Relaxed structures: P-4m2 InGaSb2(001) [zincblende (100)] on P4mm BaTiO3(100)

4 cells of InGaSb2(001) on 5 of BaTiO3(100), with [010] along [02-1]; the film is strained by +1.6% and +0.0% in the plane and −0.8% along its normal. The learned potential PET-MAD placed the film on the substrate, for up to three pairs of terminations. DFT then relaxed up to 6 Å on each side of the interface, with the rest of the substrate held and the rest of the film rigid, and the same atoms of each slab alone.

The interface (25 Ba, 16 Ga, 16 In, 75 O, 32 Sb and 25 Ti atoms), relaxed in r2SCAN+rVV10:
189
Lattice="-7.9523 4.0379 0 -3.9762 -8.0758 0 0 0 57.6" pbc="T T F"
Ba -3.967 -8.055 7.22
O -5.971 -6.108 7.175
Ba -7.943 -4.018 7.22
Ba -3.967 -4.018 7.22
O -9.947 -2.07 7.175
O -5.971 -2.07 7.175
O -1.995 -2.07 7.175
Ba -7.943 0.02 7.22
Ba -3.966 0.02 7.22
O -5.971 1.968 7.175
O -3.985 -6.096 9.086
Ti -5.949 -6.001 9.068
O -9.943 -4.107 9.078
O -5.966 -4.107 9.078
O -7.961 -2.058 9.086
O -3.985 -2.058 9.086
Ti -9.925 -1.964 9.068
Ti -5.949 -1.964 9.068
Ti -1.972 -1.964 9.068
O -9.943 -0.069 9.078
O -5.966 -0.069 9.078
O -1.99 -0.069 9.078
O -7.961 1.98 9.086
O -3.985 1.98 9.086
Ti -5.949 2.074 9.068
Ba -3.973 -8.062 11.126
O -5.966 -6.103 11.115
Ba -7.949 -4.024 11.126
Ba -3.973 -4.024 11.126
O -9.943 -2.065 11.115
O -5.966 -2.065 11.115
O -1.99 -2.065 11.115
Ba -7.949 0.014 11.126
Ba -3.973 0.014 11.126
O -5.966 1.973 11.115
O -3.976 -6.101 13.086
Ti -5.964 -5.989 13.086
O -9.94 -4.123 13.086
O -5.964 -4.123 13.086
O -7.952 -2.064 13.086
O -3.976 -2.063 13.086
Ti -9.94 -1.951 13.086
Ti -5.964 -1.951 13.086
Ti -1.988 -1.951 13.086
O -9.94 -0.085 13.086
O -5.964 -0.085 13.086
O -1.988 -0.085 13.086
O -7.952 1.974 13.086
O -3.976 1.974 13.086
Ti -5.964 2.087 13.086
Ba -3.976 -8.063 15.074
O -5.964 -6.101 15.074
Ba -7.952 -4.025 15.074
Ba -3.976 -4.025 15.074
O -9.94 -2.064 15.074
O -5.964 -2.063 15.074
O -1.988 -2.063 15.074
Ba -7.952 0.013 15.074
Ba -3.976 0.013 15.074
O -5.964 1.974 15.074
O -3.976 -6.101 17.062
Ti -5.964 -5.989 17.062
O -9.94 -4.123 17.062
O -5.964 -4.123 17.062
O -7.952 -2.064 17.062
O -3.976 -2.063 17.062
Ti -9.94 -1.951 17.062
Ti -5.964 -1.951 17.062
Ti -1.988 -1.951 17.062
O -9.94 -0.085 17.062
O -5.964 -0.085 17.062
O -1.988 -0.085 17.062
O -7.952 1.974 17.062
O -3.976 1.974 17.062
Ti -5.964 2.087 17.062
Ba -3.976 -8.063 19.05
O -5.964 -6.101 19.05
Ba -7.952 -4.025 19.05
Ba -3.976 -4.025 19.05
O -9.94 -2.064 19.05
O -5.964 -2.063 19.05
O -1.988 -2.063 19.05
Ba -7.952 0.013 19.05
Ba -3.976 0.013 19.05
O -5.964 1.974 19.05
O -3.943 -6.108 21.049
O -9.921 -4.133 21.016
O -7.907 -2.068 21.031
O -3.952 -2.07 21.039
Ti -10.005 -1.942 21.002
Ti -6.012 -1.941 21.007
Ti -2.032 -1.94 21.043
O -9.936 -0.103 21.031
O -5.944 -0.099 21.05
O -1.968 -0.096 21.04
O -7.914 1.966 21.031
O -3.949 1.961 21.042
Ti -5.994 2.106 20.982
Ti -6.013 -5.983 21.056
O -5.958 -4.134 21.056
O -9.893 -2.111 23.004
O -2.004 -2.075 23.033
Ba -7.981 0.022 22.986
O -5.954 2.03 23.005
Ba -3.971 -8.067 23.088
O -5.968 -6.128 23.05
Ba -7.942 -4.038 23.096
Ba -4.026 -3.961 23.113
O -5.977 -2.07 23.084
Ba -3.908 -0.068 23.097
Ti -9.99 -1.854 24.849
Ti -5.841 1.925 24.825
O -3.942 -6.07 24.855
O -9.955 -0.096 24.883
O -6.021 -0.022 24.853
O -4.019 1.881 24.909
Ti -5.906 -5.968 25.011
O -6.003 -4.214 25.027
O -7.998 -2.077 25.031
Ti -1.757 -1.959 25.023
Ti -6.131 -1.852 24.97
O -7.925 1.948 24.956
O -1.961 -0.177 25.055
O -9.948 -4.218 25.214
O -4.157 -2.086 25.284
Ga -9.872 -4.028 27.119
Ga -4.06 -1.961 27.178
Sb -4.157 -6.822 27.826
Sb -7.656 -5.189 27.905
Sb -1.722 -2.913 27.893
Sb -6.336 -0.933 27.966
In -2.95 -4.947 29.564
In -0.927 -0.831 29.639
In -4.978 1.017 29.59
In -6.979 -3.074 29.685
Sb -4.911 -3.964 31.339
Sb -8.947 -1.941 31.325
Sb -2.975 0.076 31.332
Sb -6.923 2.098 31.322
Ga -5.941 -5.979 32.793
Ga -9.917 -3.96 32.793
Ga -3.953 -1.941 32.793
Ga -7.929 0.078 32.793
Sb -3.954 -6.989 34.276
Sb -7.93 -4.97 34.276
Sb -1.965 -2.951 34.276
Sb -5.942 -0.932 34.276
In -2.961 -4.969 35.96
In -6.937 -2.95 35.96
In -0.973 -0.931 35.96
In -4.949 1.088 35.96
Sb -4.949 -3.959 37.664
Sb -8.925 -1.94 37.664
Sb -2.961 0.079 37.664
Sb -6.937 2.098 37.664
Ga -5.941 -5.979 39.132
Ga -9.917 -3.96 39.132
Ga -3.953 -1.941 39.132
Ga -7.929 0.078 39.132
Sb -3.954 -6.989 40.614
Sb -7.93 -4.97 40.614
Sb -1.965 -2.951 40.614
Sb -5.942 -0.932 40.614
In -2.961 -4.969 42.299
In -6.937 -2.95 42.299
In -0.973 -0.931 42.299
In -4.949 1.088 42.299
Sb -4.949 -3.959 44.002
Sb -8.925 -1.94 44.002
Sb -2.961 0.079 44.002
Sb -6.937 2.098 44.002
Ga -5.941 -5.979 45.471
Ga -9.917 -3.96 45.471
Ga -3.953 -1.941 45.471
Ga -7.929 0.078 45.471
Sb -3.955 -6.987 46.938
Sb -7.925 -4.965 46.937
Sb -1.96 -2.946 46.937
Sb -5.943 -0.93 46.938
In -2.957 -4.968 48.643
In -4.945 1.089 48.643
In -6.934 -2.948 48.651
In -0.97 -0.929 48.651
Ga -5.934 -5.973 50.435
Sb -4.824 -3.725 50.427
Sb -9.036 -2.161 50.427
Sb -3.071 -0.142 50.427
Ga -7.922 0.084 50.435
Sb -6.812 2.331 50.427

The strained slab of P-4m2 InGaSb2(001) [zincblende (100)] alone (16 Ga, 16 In and 32 Sb atoms), relaxed in r2SCAN+rVV10:
64
Lattice="-7.9523 4.0379 0 -3.9762 -8.0758 0 0 0 35.84" pbc="T T F"
Sb -4.225 -6.847 6.605
Sb -7.664 -5.091 6.605
Ga -9.921 -3.95 6.609
Sb -1.7 -3.071 6.605
Ga -3.956 -1.931 6.609
Sb -6.213 -0.79 6.605
In -2.964 -4.958 8.39
In -6.941 -2.94 8.395
In -0.977 -0.921 8.395
In -4.952 1.098 8.39
Sb -4.95 -3.948 10.113
Sb -8.93 -1.931 10.113
Sb -2.966 0.088 10.113
Sb -6.938 2.109 10.113
Ga -5.944 -5.969 11.577
Ga -9.92 -3.95 11.577
Ga -3.956 -1.931 11.577
Ga -7.932 0.088 11.577
Sb -3.957 -6.979 13.059
Sb -7.933 -4.96 13.059
Sb -1.969 -2.941 13.059
Sb -5.945 -0.922 13.059
In -2.964 -4.959 14.744
In -6.94 -2.94 14.744
In -0.976 -0.921 14.744
In -4.952 1.098 14.744
Sb -4.952 -3.949 16.447
Sb -8.928 -1.93 16.447
Sb -2.964 0.089 16.447
Sb -6.94 2.108 16.447
Ga -5.944 -5.969 17.916
Ga -9.92 -3.95 17.916
Ga -3.956 -1.931 17.916
Ga -7.932 0.088 17.916
Sb -3.957 -6.979 19.398
Sb -7.933 -4.96 19.398
Sb -1.969 -2.941 19.398
Sb -5.945 -0.922 19.398
In -2.964 -4.959 21.082
In -6.94 -2.94 21.082
In -0.976 -0.921 21.082
In -4.952 1.098 21.082
Sb -4.952 -3.949 22.786
Sb -8.928 -1.93 22.786
Sb -2.964 0.089 22.786
Sb -6.94 2.108 22.786
Ga -5.944 -5.969 24.254
Ga -9.92 -3.95 24.254
Ga -3.956 -1.931 24.254
Ga -7.932 0.088 24.254
Sb -3.958 -6.977 25.721
Sb -7.928 -4.955 25.721
Sb -1.964 -2.936 25.721
Sb -5.946 -0.92 25.721
In -2.96 -4.958 27.427
In -6.937 -2.938 27.435
In -0.973 -0.919 27.435
In -4.948 1.099 27.427
Ga -5.938 -5.963 29.218
Sb -4.828 -3.715 29.211
Sb -9.039 -2.151 29.211
Sb -3.075 -0.132 29.211
Ga -7.926 0.094 29.218
Sb -6.816 2.341 29.211

The strained slab of P-4m2 InGaSb2(001) [zincblende (100)] alone (16 Ga, 16 In and 32 Sb atoms), relaxed in r2SCAN+rVV10:
64
Lattice="-7.9523 4.0379 0 -3.9762 -8.0758 0 0 0 35.84" pbc="T T F"
In -7.006 -5.17 6.595
In -8.994 0.888 6.598
Sb -4.587 -6.393 6.809
Sb -9.425 -3.946 6.807
Sb -3.461 -1.926 6.811
Sb -6.575 -0.335 6.812
Ga -4.024 -4.16 8.383
Ga -8.001 -2.142 8.381
Ga -2.036 -0.121 8.381
Ga -6.012 1.899 8.383
Sb -6.022 -3.167 9.909
Sb -9.979 -1.114 9.909
Sb -4.015 0.905 9.909
Sb -8.01 2.89 9.909
In -7.009 -5.168 11.59
In -10.985 -3.149 11.59
In -5.021 -1.13 11.59
In -8.997 0.889 11.59
Sb -5.021 -6.177 13.294
Sb -8.997 -4.158 13.294
Sb -3.033 -2.139 13.294
Sb -7.009 -0.12 13.294
Ga -4.024 -4.159 14.762
Ga -8.001 -2.14 14.762
Ga -2.036 -0.121 14.762
Ga -6.013 1.898 14.762
Sb -6.013 -3.15 16.245
Sb -9.99 -1.131 16.245
Sb -4.025 0.888 16.245
Sb -8.002 2.907 16.245
In -7.009 -5.168 17.929
In -10.985 -3.149 17.929
In -5.021 -1.13 17.929
In -8.997 0.889 17.929
Sb -5.021 -6.177 19.633
Sb -8.997 -4.158 19.633
Sb -3.033 -2.139 19.633
Sb -7.009 -0.12 19.633
Ga -4.024 -4.159 21.101
Ga -8.001 -2.14 21.101
Ga -2.036 -0.121 21.101
Ga -6.013 1.898 21.101
Sb -6.013 -3.15 22.583
Sb -9.99 -1.131 22.583
Sb -4.025 0.888 22.583
Sb -8.002 2.907 22.583
In -7.009 -5.168 24.268
In -10.985 -3.149 24.268
In -5.021 -1.13 24.268
In -8.997 0.889 24.268
Sb -5 -6.184 25.961
Sb -9.015 -4.146 25.962
Sb -3.051 -2.127 25.962
Sb -6.988 -0.128 25.961
Ga -4.027 -4.155 27.472
Ga -8.001 -2.138 27.467
Ga -2.037 -0.119 27.467
Ga -6.015 1.902 27.472
Sb -6.206 -3.527 29.011
Sb -9.791 -0.737 29.011
Sb -3.826 1.282 29.011
Sb -8.194 2.53 29.011
In -10.982 -3.141 29.13
In -5.018 -1.122 29.13

The interface (25 Ba, 16 Ga, 16 In, 75 O, 32 Sb and 25 Ti atoms), relaxed in r2SCAN+rVV10:
189
Lattice="-7.9523 4.0379 0 -3.9762 -8.0758 0 0 0 57.6" pbc="T T F"
O -3.88 -6.147 6.799
O -9.894 -4.188 6.821
O -5.917 -4.189 6.821
O -7.856 -2.109 6.799
O -3.88 -2.109 6.799
O -9.893 -0.151 6.821
O -5.917 -0.151 6.821
O -1.941 -0.151 6.821
O -7.856 1.929 6.799
O -3.88 1.929 6.799
Ti -6.04 -5.98 6.931
Ti -10.016 -1.942 6.931
Ti -6.04 -1.942 6.931
Ti -2.064 -1.942 6.931
Ti -6.04 2.096 6.931
Ba -7.971 -4.029 8.732
Ba -3.995 -4.029 8.732
Ba -7.971 0.009 8.732
Ba -3.995 0.009 8.732
Ba -0.019 0.009 8.732
O -5.942 -6.109 8.811
O -9.918 -2.072 8.811
O -5.942 -2.072 8.811
O -1.966 -2.072 8.811
O -5.942 1.966 8.811
O -3.928 -6.114 10.799
Ti -6.033 -5.975 10.816
O -9.921 -4.141 10.801
O -5.945 -4.141 10.801
O -7.904 -2.076 10.799
O -3.928 -2.076 10.799
Ti -10.009 -1.937 10.816
Ti -6.033 -1.937 10.816
Ti -2.057 -1.937 10.816
O -9.921 -0.103 10.801
O -5.945 -0.103 10.801
O -1.969 -0.103 10.801
O -7.904 1.962 10.799
O -3.928 1.962 10.799
Ti -6.033 2.101 10.816
Ba -3.976 -8.063 12.784
O -5.964 -6.101 12.784
Ba -7.952 -4.025 12.784
Ba -3.976 -4.025 12.784
O -9.94 -2.064 12.784
O -5.964 -2.063 12.784
O -1.988 -2.063 12.784
Ba -7.952 0.013 12.784
Ba -3.976 0.013 12.784
O -5.964 1.974 12.784
O -3.976 -6.101 14.773
Ti -5.964 -5.989 14.773
O -9.94 -4.123 14.773
O -5.964 -4.123 14.773
O -7.952 -2.064 14.773
O -3.976 -2.063 14.773
Ti -9.94 -1.951 14.773
Ti -5.964 -1.951 14.773
Ti -1.988 -1.951 14.773
O -9.94 -0.085 14.773
O -5.964 -0.085 14.773
O -1.988 -0.085 14.773
O -7.952 1.974 14.773
O -3.976 1.974 14.773
Ti -5.964 2.087 14.773
Ba -3.976 -8.063 16.761
O -5.964 -6.101 16.761
Ba -7.952 -4.025 16.761
Ba -3.976 -4.025 16.761
O -9.94 -2.064 16.761
O -5.964 -2.063 16.761
O -1.988 -2.063 16.761
Ba -7.952 0.013 16.761
Ba -3.976 0.013 16.761
O -5.964 1.974 16.761
O -3.976 -6.101 18.749
Ti -5.964 -5.989 18.749
O -9.94 -4.123 18.749
O -5.964 -4.123 18.749
O -7.952 -2.064 18.749
O -3.976 -2.063 18.749
Ti -9.94 -1.951 18.749
Ti -5.964 -1.951 18.749
Ti -1.988 -1.951 18.749
O -9.94 -0.085 18.749
O -5.964 -0.085 18.749
O -1.988 -0.085 18.749
O -7.952 1.974 18.749
O -3.976 1.974 18.749
Ti -5.964 2.087 18.749
Ba -3.972 -8.065 20.717
O -5.964 -6.103 20.712
Ba -7.953 -4.028 20.717
Ba -3.975 -4.028 20.712
O -9.94 -2.069 20.716
O -5.97 -2.063 20.714
O -1.981 -2.067 20.714
Ba -7.951 0.01 20.715
Ba -3.974 0.011 20.712
O -5.964 1.978 20.723
O -3.977 -6.094 22.738
O -5.968 -4.104 22.748
O -3.978 -2.056 22.732
O -9.934 -0.07 22.744
O -5.973 -0.066 22.745
O -1.978 -0.072 22.745
O -3.977 1.98 22.739
Ti -5.956 -6.001 22.77
O -9.94 -4.111 22.773
O -7.959 -2.063 22.753
Ti -9.938 -1.965 22.778
Ti -5.968 -1.959 22.767
Ti -1.972 -1.972 22.767
O -7.944 1.979 22.76
Ti -5.952 2.074 22.782
O -5.96 -6.105 24.65
Ba -3.985 -4.002 24.599
O -1.99 -2.08 24.648
Ba -3.955 -0.005 24.589
Ba -3.985 -8.06 24.652
Ba -7.936 -4.018 24.654
O -9.962 -2.059 24.666
O -5.967 -2.056 24.652
Ba -7.951 0.017 24.651
O -5.935 1.953 24.687
Ga -5.247 1.083 28.102
Ga -3.2 -5.084 28.215
Sb -5.463 -3.908 28.202
Sb -8.874 -2.159 28.216
Sb -2.969 -0.093 28.213
Sb -7.536 2.18 28.225
In -6.201 -6.04 30.003
In -10.176 -4.036 29.999
In -4.221 -1.999 29.978
In -8.197 0.006 30.017
Sb -4.211 -7.054 31.72
Sb -8.192 -5.043 31.724
Sb -2.245 -3.018 31.717
Sb -6.195 -0.996 31.721
Ga -3.224 -5.037 33.19
Ga -7.2 -3.018 33.19
Ga -1.235 -0.999 33.19
Ga -5.212 1.02 33.19
Sb -5.213 -4.027 34.672
Sb -9.189 -2.008 34.672
Sb -3.225 0.011 34.672
Sb -7.201 2.03 34.672
In -6.208 -6.046 36.357
In -10.184 -4.027 36.357
In -4.22 -2.008 36.357
In -8.196 0.011 36.357
Sb -4.22 -7.054 38.06
Sb -8.196 -5.035 38.06
Sb -2.232 -3.017 38.06
Sb -6.208 -0.998 38.06
Ga -3.224 -5.037 39.529
Ga -7.2 -3.018 39.529
Ga -1.235 -0.999 39.529
Ga -5.212 1.02 39.529
Sb -5.213 -4.027 41.011
Sb -9.189 -2.008 41.011
Sb -3.225 0.011 41.011
Sb -7.201 2.03 41.011
In -6.208 -6.046 42.695
In -10.184 -4.027 42.695
In -4.22 -2.008 42.695
In -8.196 0.011 42.695
Sb -4.22 -7.054 44.399
Sb -8.196 -5.035 44.399
Sb -2.232 -3.017 44.399
Sb -6.208 -0.998 44.399
Ga -3.224 -5.037 45.867
Ga -7.2 -3.018 45.867
Ga -1.235 -0.999 45.867
Ga -5.212 1.02 45.867
Sb -5.214 -4.025 47.334
Sb -9.184 -2.004 47.334
Sb -3.219 0.015 47.334
Sb -7.202 2.032 47.334
In -6.205 -6.043 49.048
In -10.18 -4.026 49.04
In -4.216 -2.007 49.04
In -8.193 0.013 49.048
Sb -4.095 -6.821 50.824
Sb -8.307 -5.257 50.824
Sb -2.342 -3.238 50.824
Ga -7.193 -3.012 50.832
Ga -1.229 -0.993 50.832
Sb -6.083 -0.764 50.824
